Relaxed structures from a DFT study of a neutral Bi atom on P's site in H-covered InP(001)-2×2

They can include metastable forms and reference structures, such as a clean host or a free molecule. Learned potentials proposed many of the starting structures, and made any amorphous part.

A slab (BiH16In56P63), relaxed in r2SCAN+rVV10 with the first 28 atoms held:
136
Lattice="11.7716 0 0 0 11.7716 0 0 0 35" pbc="T T F"
H 0.703 0.703 6
H 6.588 0.703 6
H 2.24 2.24 6
H 8.126 2.24 6
H 5.183 5.183 6
H 11.069 5.183 6
H 0.703 6.588 6
H 6.588 6.588 6
H 2.24 8.126 6
H 8.126 8.126 6
H 5.183 11.069 6
H 11.069 11.069 6
P 1.472 1.472 6.929
P 7.357 1.472 6.929
P 4.414 4.414 6.929
P 10.3 4.414 6.929
P 1.472 7.357 6.929
P 7.357 7.357 6.929
P 4.414 10.3 6.929
P 10.3 10.3 6.929
In 2.943 0 8.4
In 8.829 0 8.4
In 0 2.943 8.4
In 5.886 2.943 8.4
In 2.943 5.886 8.4
In 8.829 5.886 8.4
In 0 8.829 8.4
In 5.886 8.829 8.4
P 4.417 1.502 9.872
P 10.281 1.516 9.871
P 1.506 4.412 9.873
P 7.402 4.395 9.871
P 4.4 7.398 9.873
P 10.298 7.392 9.874
P 1.512 10.286 9.873
P 7.387 10.303 9.872
In 0.018 0.027 11.291
In 5.916 0.03 11.336
In 0.036 5.921 11.329
In 5.913 5.904 11.291
In 3.023 3.015 11.361
In 8.898 3.012 11.402
In 3.006 8.892 11.396
In 8.9 8.909 11.361
P 1.508 1.508 12.741
P 7.394 7.394 12.74
P 7.395 1.509 12.825
P 4.478 4.474 12.835
P 1.509 7.395 12.827
P 10.36 10.364 12.835
P 10.366 4.481 12.865
P 4.47 10.356 12.866
In 8.875 0.049 14.309
In 2.93 0.064 14.268
In 0.105 2.972 14.269
In 5.933 2.988 14.309
In 2.995 5.929 14.307
In 8.859 5.992 14.269
In 5.948 8.814 14.268
In 0.042 8.879 14.307
P 4.383 1.542 15.738
P 10.418 1.5 15.74
P 7.386 4.533 15.736
P 7.428 10.269 15.735
P 1.544 4.439 15.784
P 4.477 7.384 15.788
P 10.325 7.429 15.787
P 1.498 10.363 15.785
In 9.024 3.141 17.072
In 5.784 11.667 17.061
In 0.07 5.952 17.209
In 2.968 8.857 17.217
In 0.049 0.044 17.321
In 2.989 2.993 17.327
In 5.932 5.932 17.32
In 8.877 8.878 17.327
Bi 7.402 1.516 18.647
P 10.393 4.507 18.694
P 1.517 7.403 18.688
P 4.419 10.305 18.693
P 1.518 1.518 18.817
P 4.424 4.502 18.827
P 7.403 7.403 18.817
P 10.387 10.31 18.827
In 3.039 0.013 20.234
In -0.001 3.025 20.234
In 8.922 5.896 20.233
In 2.931 6.004 20.247
In 0.106 8.805 20.247
In 5.887 8.913 20.233
In 5.853 3.057 20.375
In 8.956 11.752 20.375
P 1.435 4.538 21.708
P 10.422 7.322 21.734
P 4.386 7.488 21.733
P 1.603 10.27 21.708
P 4.489 1.438 21.78
P 10.319 1.6 21.78
P 7.486 4.43 21.753
P 7.324 10.378 21.753
In 0.092 0.034 23.028
In 2.945 3.003 23.029
In 5.94 5.959 23.029
In 8.869 8.85 23.03
In 5.944 0.032 23.396
In 8.865 3.005 23.396
In 0.055 5.915 23.388
In 2.983 8.893 23.388
P 1.518 1.518 24.445
P 4.457 4.466 24.396
P 7.404 7.404 24.447
P 10.352 10.343 24.396
P 1.519 7.404 24.944
P 7.404 1.518 24.951
P 10.348 4.462 24.965
P 4.461 10.347 24.965
In 5.671 3.066 26.13
In 3.246 5.863 26.133
In 11.563 8.946 26.133
In 9.138 11.743 26.13
In 2.93 0.306 26.162
In 0.107 2.731 26.162
In 8.808 6.182 26.164
In 6.001 8.627 26.164
P 2.271 3.713 27.312
P 6.645 5.21 27.317
P 8.163 9.599 27.316
P 0.766 11.096 27.312
P 10.969 0.877 27.681
P 3.84 2.16 27.68
P 5.084 6.77 27.677
P 9.725 8.039 27.676
H 1.949 4.057 28.647
H 1.088 10.752 28.647
H 6.958 4.861 28.652
H 7.85 9.947 28.652

A slab (BiH16In56P63), relaxed in r2SCAN+rVV10 with the first 28 atoms held:
136
Lattice="11.7716 0 0 0 11.7716 0 0 0 35" pbc="T T F"
H 0.703 0.703 6
H 6.588 0.703 6
H 2.24 2.24 6
H 8.126 2.24 6
H 5.183 5.183 6
H 11.069 5.183 6
H 0.703 6.588 6
H 6.588 6.588 6
H 2.24 8.126 6
H 8.126 8.126 6
H 5.183 11.069 6
H 11.069 11.069 6
P 1.472 1.472 6.929
P 7.357 1.472 6.929
P 4.414 4.414 6.929
P 10.3 4.414 6.929
P 1.472 7.357 6.929
P 7.357 7.357 6.929
P 4.414 10.3 6.929
P 10.3 10.3 6.929
In 2.943 0 8.4
In 8.829 0 8.4
In 0 2.943 8.4
In 5.886 2.943 8.4
In 2.943 5.886 8.4
In 8.829 5.886 8.4
In 0 8.829 8.4
In 5.886 8.829 8.4
P 4.409 1.502 9.878
P 10.288 1.513 9.879
P 1.505 4.408 9.852
P 7.398 4.403 9.88
P 4.404 7.397 9.879
P 10.299 7.392 9.879
P 1.512 10.289 9.882
P 7.392 10.293 9.852
In 0.031 0.034 11.316
In 5.912 0 11.309
In 0.062 5.923 11.311
In 5.92 5.915 11.315
In 2.98 3.003 11.358
In 8.893 3.012 11.402
In 3.011 8.893 11.403
In 8.904 8.925 11.356
P 1.506 1.506 12.805
P 7.399 1.458 12.788
P 4.43 4.477 12.807
P 10.408 4.472 12.835
P 1.514 7.395 12.835
P 7.391 7.444 12.76
P 10.365 10.363 12.848
P 4.474 10.357 12.877
In 5.799 2.851 14.188
In 8.991 6.088 14.189
In 2.949 0.043 14.319
In 8.877 0.04 14.327
In 0.071 2.971 14.328
In 2.991 5.931 14.33
In 0.069 8.897 14.32
In 5.952 8.857 14.329
P 4.397 1.496 15.814
P 10.411 1.454 15.806
P 1.54 4.44 15.807
Bi 7.382 4.482 15.814
P 4.439 7.427 15.813
P 10.369 7.467 15.815
P 7.425 10.325 15.806
P 1.503 10.362 15.812
In 5.933 0.038 17.236
In 0.05 5.928 17.236
In 0.069 0.02 17.35
In 2.988 2.997 17.342
In 2.972 8.9 17.259
In 8.875 8.884 17.342
In 9.017 2.856 17.382
In 5.794 6.066 17.49
P 7.403 1.466 18.749
P 1.515 7.401 18.709
P 4.465 10.352 18.716
P 1.521 1.519 18.843
P 10.401 4.464 18.757
P 10.347 10.345 18.849
P 4.408 4.46 18.899
P 7.406 7.458 18.892
In 3.043 0.013 20.255
In 8.835 0.065 20.293
In 5.977 2.939 20.254
In 0.033 3.028 20.294
In 8.924 5.892 20.254
In 2.909 5.989 20.296
In 0.084 8.82 20.255
In 5.88 8.953 20.296
P 4.541 1.443 21.746
P 10.275 1.591 21.747
P 7.481 4.384 21.716
P 10.423 7.325 21.746
P 4.38 7.486 21.75
P 1.596 10.27 21.712
P 1.442 4.537 21.773
P 7.329 10.425 21.773
In 0.06 0.034 23.004
In 2.997 2.994 23.022
In 5.94 5.925 22.998
In 8.872 8.87 23.022
In 5.941 0.049 23.415
In 8.864 3.002 23.392
In 0.045 5.925 23.415
In 2.973 8.894 23.397
P 1.522 1.512 24.405
P 4.474 4.463 24.411
P 7.403 7.392 24.41
P 10.354 10.344 24.406
P 7.407 1.529 24.965
P 10.337 4.459 24.966
P 1.517 7.41 24.961
P 4.456 10.349 24.962
In 2.917 0.305 26.146
In 0.118 2.729 26.133
In 3.249 5.865 26.135
In 6.001 8.617 26.135
In 11.562 8.949 26.146
In 9.136 11.748 26.134
In 5.68 3.067 26.151
In 8.798 6.187 26.151
P 2.269 3.712 27.3
P 6.646 5.22 27.323
P 8.154 9.597 27.3
P 0.764 11.102 27.313
P 10.975 0.891 27.669
P 3.828 2.153 27.671
P 5.084 6.781 27.673
P 9.713 8.038 27.671
H 1.932 4.048 28.633
H 7.817 9.934 28.633
H 1.095 10.771 28.649
H 6.974 4.892 28.66

A slab (BiH16In56P63), relaxed in r2SCAN+rVV10 with the first 28 atoms held:
136
Lattice="11.7716 0 0 0 11.7716 0 0 0 35" pbc="T T F"
H 0.703 0.703 6
H 6.588 0.703 6
H 2.24 2.24 6
H 8.126 2.24 6
H 5.183 5.183 6
H 11.069 5.183 6
H 0.703 6.588 6
H 6.588 6.588 6
H 2.24 8.126 6
H 8.126 8.126 6
H 5.183 11.069 6
H 11.069 11.069 6
P 1.472 1.472 6.929
P 7.357 1.472 6.929
P 4.414 4.414 6.929
P 10.3 4.414 6.929
P 1.472 7.357 6.929
P 7.357 7.357 6.929
P 4.414 10.3 6.929
P 10.3 10.3 6.929
In 2.943 0 8.4
In 8.829 0 8.4
In 0 2.943 8.4
In 5.886 2.943 8.4
In 2.943 5.886 8.4
In 8.829 5.886 8.4
In 0 8.829 8.4
In 5.886 8.829 8.4
P 4.408 1.505 9.853
P 10.289 1.512 9.882
P 1.503 4.409 9.877
P 7.397 4.403 9.879
P 4.403 7.398 9.88
P 10.293 7.392 9.852
P 1.513 10.288 9.879
P 7.392 10.299 9.878
In 0.034 0.031 11.316
In 5.923 0.062 11.311
In 0.001 5.912 11.309
In 5.916 5.92 11.315
In 3.003 2.981 11.358
In 8.893 3.011 11.403
In 3.012 8.893 11.402
In 8.925 8.904 11.357
P 1.506 1.506 12.805
P 7.395 1.514 12.835
P 4.477 4.43 12.807
P 1.458 7.4 12.788
P 7.444 7.391 12.76
P 4.472 10.407 12.835
P 10.363 10.365 12.848
P 10.357 4.474 12.877
In 2.853 5.801 14.188
In 6.085 8.988 14.19
In 2.972 0.072 14.328
In 8.898 0.071 14.32
In 0.041 2.948 14.319
In 5.929 2.99 14.33
In 8.859 5.953 14.329
In 0.039 8.876 14.327
P 4.44 1.54 15.81
P 10.362 1.503 15.815
P 1.497 4.397 15.811
P 7.428 4.439 15.81
Bi 4.482 7.382 15.82
P 10.325 7.425 15.809
P 1.454 10.411 15.802
P 7.468 10.368 15.811
In 5.93 0.048 17.236
In 0.041 5.93 17.236
In 0.023 0.066 17.35
In 2.995 2.99 17.342
In 8.897 2.975 17.259
In 8.882 8.877 17.342
In 2.852 9.02 17.383
In 6.071 5.79 17.491
P 7.401 1.515 18.709
P 10.352 4.466 18.716
P 1.466 7.403 18.749
P 1.52 1.521 18.842
P 10.345 10.347 18.849
P 4.464 10.401 18.757
P 4.46 4.407 18.899
P 7.458 7.406 18.892
In 3.04 0.045 20.294
In 8.832 0.095 20.254
In 5.977 2.898 20.296
In 0.002 3.032 20.254
In 8.966 5.892 20.296
In 2.951 5.988 20.253
In 0.053 8.823 20.293
In 5.881 8.913 20.254
P 10.271 1.595 21.736
P 7.488 4.379 21.723
P 1.443 4.542 21.72
P 4.386 7.481 21.74
P 1.593 10.274 21.721
P 7.324 10.424 21.72
P 4.537 1.442 21.8
P 10.424 7.33 21.799
In 0.053 0.041 23.002
In 2.976 3.016 23.022
In 5.944 5.922 22.997
In 8.852 8.891 23.022
In 5.952 0.018 23.415
In 8.868 2.999 23.396
In 0.076 5.914 23.415
In 2.977 8.89 23.391
P 1.512 1.521 24.404
P 4.464 4.475 24.41
P 7.392 7.403 24.409
P 10.345 10.354 24.405
P 7.41 1.517 24.96
P 10.35 4.456 24.961
P 1.529 7.407 24.965
P 4.46 10.337 24.966
In 2.918 0.305 26.132
In 0.117 2.728 26.145
In 5.677 3.061 26.133
In 8.805 6.189 26.133
In 11.561 8.948 26.132
In 9.138 11.75 26.146
In 3.256 5.868 26.151
In 5.999 8.609 26.151
P 2.273 3.709 27.304
P 6.658 5.208 27.309
P 8.158 9.593 27.304
P 0.769 11.098 27.304
P 10.982 0.885 27.679
P 3.834 2.147 27.662
P 5.1 6.766 27.689
P 9.719 8.033 27.662
H 1.942 4.038 28.641
H 6.998 4.868 28.64
H 7.828 9.923 28.641
H 1.107 10.759 28.636
